Relaxed structures: Fm-3m YP(100) on Fd-3m PrPt2(100)

2 cells of YP(100) on 1 of PrPt2(100), with [010] along [011]; the film is strained by −3.1% and −3.1% in the plane and +0.6% along its normal. The learned potential PET-MAD placed the film on the substrate, for up to three pairs of terminations. DFT then relaxed up to 6 Å on each side of the interface, with the rest of the substrate held and the rest of the film rigid, and the same atoms of each slab alone.

The interface (10 P, 6 Pr, 12 Pt and 10 Y atoms), relaxed in r2SCAN+rVV10:
38
Lattice="5.4933 0 0 0 5.4933 0 0 0 38.4" pbc="T T F"
Pr 2.739 2.756 6.94
Pt 1.319 0.005 7.894
Pt 4.173 5.49 7.898
Pr 5.489 2.75 8.854
Pt 2.747 1.387 9.781
Pt 2.74 4.106 9.778
Pr 0.001 0.005 10.803
Pt 1.377 2.747 11.77
Pt 4.125 2.748 11.761
Pr 2.747 0.041 12.734
Pt 0 4.175 13.625
Pt 0 1.426 13.739
Pr 2.748 2.824 14.715
Pt 1.378 5.448 15.572
Pt 4.117 5.448 15.572
Pr 0.001 2.877 17.04
Pt 2.748 1.629 17.282
Pt 2.748 4.444 17.711
P 0.004 2.463 19.954
Y 0.005 5.224 20.038
P 2.751 5.196 19.952
Y 2.751 2.476 20.053
P 0.004 5.203 22.809
Y 2.751 5.189 22.84
P 2.751 2.442 22.862
Y 0.004 2.453 22.85
P 0.004 2.445 25.691
Y 2.751 2.445 25.691
Y 0.004 5.192 25.691
P 2.751 5.192 25.691
Y 0.007 2.448 28.546
P 2.751 2.449 28.526
P 0.005 5.196 28.526
Y 2.753 5.194 28.546
Y 2.753 2.447 31.3
Y 0.006 5.194 31.3
P 0.007 2.449 31.429
P 2.754 5.195 31.429

The slab of Fd-3m PrPt2(100) alone (6 Pr and 12 Pt atoms), relaxed in r2SCAN+rVV10:
18
Lattice="5.4933 0 0 0 5.4933 0 0 0 24" pbc="T T F"
Pr 2.739 2.756 6.745
Pt 1.319 0.005 7.698
Pt 4.173 5.49 7.702
Pr 5.489 2.75 8.658
Pt 2.747 1.387 9.585
Pt 2.74 4.106 9.582
Pr 0.001 0.005 10.607
Pt 1.377 2.747 11.574
Pt 4.125 2.748 11.566
Pr 2.748 0 12.517
Pt -0.001 1.366 13.491
Pt 0.001 4.128 13.491
Pr 2.748 2.747 14.506
Pt 1.378 0.001 15.373
Pt 4.118 0 15.375
Pr 0.001 2.749 16.714
Pt 2.748 1.422 17.18
Pt 2.747 4.073 17.181

The strained slab of Fm-3m YP(100) alone (10 P and 10 Y atoms), relaxed in r2SCAN+rVV10:
20
Lattice="5.4933 0 0 0 5.4933 0 0 0 25.6" pbc="T T F"
P 0.006 2.478 7.065
P 2.753 5.225 7.064
Y 2.753 2.477 7.191
Y 0.006 5.224 7.191
Y 0.004 2.477 9.942
Y 2.751 5.223 9.941
P 2.75 2.478 9.964
P 0.004 5.225 9.964
P 0.005 2.476 12.799
Y 2.752 2.476 12.799
Y 0.005 5.223 12.799
P 2.752 5.223 12.799
P 2.752 2.48 15.634
P 0.006 5.227 15.634
Y 0.008 2.479 15.653
Y 2.755 5.225 15.653
Y 2.754 2.478 18.407
Y 0.008 5.225 18.407
P 0.008 2.48 18.536
P 2.755 5.226 18.536

The interface (10 P, 6 Pr, 12 Pt and 10 Y atoms), relaxed in r2SCAN+rVV10:
38
Lattice="5.4933 0 0 0 5.4933 0 0 0 38.4" pbc="T T F"
Pt 4.452 5.481 6.826
Pr 0.162 2.754 7.133
Pt 2.675 1.35 8.367
Pt 2.659 4.137 8.359
Pr 0.082 0.006 9.324
Pt 1.349 2.744 10.295
Pt 4.111 2.751 10.266
Pr 2.79 5.491 11.257
Pt 0 1.373 12.256
Pt 0 4.12 12.256
Pr 2.75 2.745 13.201
Pt 4.059 5.493 14.129
Pt 1.302 5.489 14.218
Pr 0.057 2.742 15.161
Pt 2.741 1.395 16.054
Pt 2.747 4.097 16.058
Pr 0.097 5.486 17.239
Pt 4.035 2.739 17.936
P 0.858 5.473 20.039
Y 0.871 2.726 20.102
P 3.642 2.72 20.2
Y 3.577 5.467 20.194
P 0.881 2.723 22.93
Y 3.628 2.722 22.985
Y 0.866 5.469 22.973
P 3.61 5.468 22.953
Y 0.878 2.722 25.811
P 3.624 2.722 25.811
P 0.878 5.469 25.811
Y 3.624 5.469 25.811
P 0.878 2.726 28.646
P 3.625 5.473 28.646
Y 3.627 2.725 28.665
Y 0.88 5.471 28.665
Y 0.88 2.724 31.42
Y 3.627 5.471 31.42
P 3.627 2.725 31.548
P 0.881 5.472 31.548

The slab of Fd-3m PrPt2(100) alone (6 Pr and 12 Pt atoms), relaxed in r2SCAN+rVV10:
18
Lattice="5.4933 0 0 0 5.4933 0 0 0 24" pbc="T T F"
Pt 4.452 5.481 6.576
Pr 0.162 2.754 6.883
Pt 2.675 1.35 8.118
Pt 2.659 4.137 8.109
Pr 0.082 0.006 9.075
Pt 1.349 2.744 10.045
Pt 4.111 2.751 10.017
Pr 2.79 5.491 11.007
Pt 0 1.373 12.006
Pt 0 4.12 12.006
Pr 2.786 2.745 12.938
Pt 1.4 5.493 13.912
Pt 4.149 0 13.993
Pr 0.097 2.746 14.852
Pt 2.677 1.406 15.834
Pt 2.678 4.086 15.832
Pr 0.081 5.492 16.943
Pt 4.436 2.747 17.363

The interface (10 P, 6 Pr, 12 Pt and 10 Y atoms), relaxed in r2SCAN+rVV10:
38
Lattice="5.4933 0 0 0 5.4933 0 0 0 38.4" pbc="T T F"
Pt 4.186 0 7.123
Pt 1.311 5.492 7.121
Pr 0.007 2.752 7.404
Pt 2.749 1.38 8.962
Pt 2.747 4.108 8.956
Pr 0 0.002 9.784
Pt 1.371 2.744 10.858
Pt 4.133 2.748 10.851
Pr 2.747 0 11.827
Pt 0.011 1.374 12.79
Pt 0.012 4.116 12.79
Pr 2.736 2.746 13.763
Pt 1.405 5.491 14.734
Pt 4.096 5.491 14.709
Pr 5.47 2.743 15.582
Pt 2.71 1.37 16.804
Pt 2.711 4.113 16.802
Pr 0.066 5.488 17.324
P 3.705 2.74 18.554
Y 0.854 2.739 19.677
Y 3.353 5.485 19.78
P 0.658 5.485 20.016
P 0.733 2.737 22.558
P 3.464 5.483 22.599
Y 0.724 5.483 22.721
Y 3.478 2.736 22.782
Y 0.729 2.736 25.525
P 3.476 2.736 25.525
P 0.729 5.483 25.525
Y 3.476 5.483 25.525
P 0.729 2.74 28.36
Y 3.478 2.739 28.38
Y 0.732 5.486 28.38
P 3.476 5.487 28.36
Y 0.731 2.739 31.134
Y 3.478 5.485 31.134
P 3.479 2.74 31.263
P 0.732 5.486 31.263

The slab of Fd-3m PrPt2(100) alone (6 Pr and 12 Pt atoms), relaxed in r2SCAN+rVV10:
18
Lattice="5.4933 0 0 0 5.4933 0 0 0 24" pbc="T T F"
Pt 4.186 0 6.688
Pt 1.311 5.492 6.685
Pr 0.007 2.752 6.968
Pt 2.749 1.38 8.526
Pt 2.747 4.108 8.52
Pr 0 0.002 9.348
Pt 1.371 2.744 10.422
Pt 4.133 2.748 10.415
Pr 2.747 0 11.391
Pt 0.013 1.366 12.34
Pt 0.016 4.122 12.343
Pr 2.768 2.747 13.295
Pt 4.086 5.49 14.263
Pt 1.316 0.001 14.369
Pr 0.026 2.74 15.171
Pt 2.774 1.438 16.184
Pt 2.768 4.059 16.188
Pr 5.297 5.486 17.073
